Relaxed surfaces of Mg2RhTiTaO8 (C2)

Miller indices refer to the conventional cell with roughly a = 9.8 Å, b = 5.9 Å, c = 5.1 Å, beta = 101.0°. A slab's termination, or an adsorbate's site, needn't be the most stable one. Unless it was free, the lattice is the bulk crystal's, which may come from another functional.

A (100) slab with OH added as an adsorbate (1 H, 4 Mg, 17 O, 2 Rh, 2 Ta and 2 Ti atoms, net moment 1 μB), relaxed in r2SCAN with the first 14 atoms held:
28
Lattice="5.0888 0 0 0 5.9439 0 0 0 23.8835" pbc="T T F"
Mg 1.811 5.903 6.786
O 0.87 1.571 7.065
O 0.821 4.354 7.141
O 3.642 0.01 7.224
O 3.559 3.004 7.261
Ta 4.427 1.482 8.277
Rh 1.803 2.981 8.252
Ti 4.405 4.461 8.291
O 0.108 0.016 9.3
O 2.763 1.569 9.443
O 0.088 3 9.358
O 2.757 4.362 9.431
Mg 1.796 5.931 10.382
Mg 2.546 2.959 11.002
O 1.554 1.363 11.932
O 1.56 4.575 11.942
O 4.274 2.958 12.032
O 4.191 5.939 12.054
Rh 2.483 0.028 13.14
Ti 4.997 1.448 13.072
Ta 5.009 4.363 13.15
O 0.711 0.01 14.124
O 3.379 1.446 14.128
O 0.702 2.937 14.144
O 3.36 4.498 14.185
Mg 2.469 2.93 15.102
O 2.358 2.797 16.955
H 2.936 3.088 17.661

A (100) slab (4 Mg, 16 O, 2 Rh, 2 Ta and 2 Ti atoms), relaxed in r2SCAN with the first 14 atoms held:
26
Lattice="5.0888 0 0 0 5.9439 0 0 0 23.8835" pbc="T T F"
Mg 1.811 5.903 6.786
O 0.87 1.571 7.065
O 0.821 4.354 7.141
O 3.642 0.01 7.224
O 3.559 3.004 7.261
Ta 4.427 1.482 8.277
Rh 1.803 2.981 8.252
Ti 4.405 4.461 8.291
O 0.108 0.016 9.3
O 2.763 1.569 9.443
O 0.088 3 9.358
O 2.757 4.362 9.431
Mg 1.796 5.931 10.382
Mg 2.546 2.959 11.002
O 1.58 4.54 11.941
O 4.254 0.022 12.022
O 1.585 1.39 11.954
O 4.235 2.99 12.085
Rh 2.541 0.008 13.131
Ti 5.011 1.493 13.072
Ta 5.013 4.458 13.123
O 0.783 0.035 14.121
O 3.523 1.381 14.244
O 0.699 2.98 14.16
O 3.469 4.54 14.318
Mg 2.529 2.925 14.596

A (100) slab (4 Mg, 16 O, 2 Rh, 2 Ta and 2 Ti atoms), relaxed in HSE06+D4 with the first 14 atoms held:
26
Lattice="5.0888 0 0 0 5.9439 0 0 0 23.8835" pbc="T T F"
Mg 1.811 5.903 6.786
O 0.87 1.571 7.065
O 0.821 4.354 7.141
O 3.642 0.01 7.224
O 3.559 3.004 7.261
Ta 4.427 1.482 8.277
Rh 1.803 2.981 8.252
Ti 4.405 4.461 8.291
O 0.108 0.016 9.3
O 2.763 1.569 9.443
O 0.088 3 9.358
O 2.757 4.362 9.431
Mg 1.796 5.931 10.382
Mg 2.546 2.959 11.002
O 1.58 1.391 11.938
O 1.583 4.545 11.925
O 4.25 0.027 12.019
O 4.245 2.984 12.06
Rh 2.531 0.012 13.095
Ti 5.029 1.488 13.059
Ta 5.012 4.451 13.073
O 0.781 0.033 14.075
O 0.698 2.977 14.119
O 3.518 1.385 14.176
O 3.465 4.545 14.251
Mg 2.534 2.931 14.526

A (100) slab with OH added as an adsorbate (1 H, 4 Mg, 17 O, 2 Rh, 2 Ta and 2 Ti atoms, net moment 1 μB), relaxed in HSE06+D4 with the first 14 atoms held:
28
Lattice="5.0888 0 0 0 5.9439 0 0 0 23.8835" pbc="T T F"
Mg 1.811 5.903 6.786
O 0.87 1.571 7.065
O 0.821 4.354 7.141
O 3.642 0.01 7.224
O 3.559 3.004 7.261
Ta 4.427 1.482 8.277
Rh 1.803 2.981 8.252
Ti 4.405 4.461 8.291
O 0.108 0.016 9.3
O 2.763 1.569 9.443
O 0.088 3 9.358
O 2.757 4.362 9.431
Mg 1.796 5.931 10.382
Mg 2.546 2.959 11.002
O 1.547 1.36 11.909
O 1.564 4.582 11.931
O 4.283 2.951 12.015
O 4.191 0.005 12.051
Ti 5.06 1.47 13.045
Rh 2.49 0.031 13.114
Ta 4.989 4.383 13.105
O 3.367 1.443 14.04
O 0.721 0.019 14.079
O 0.698 2.945 14.098
O 3.358 4.503 14.142
Mg 2.477 2.926 15.044
O 2.523 2.545 16.839
H 3.149 2.695 17.543
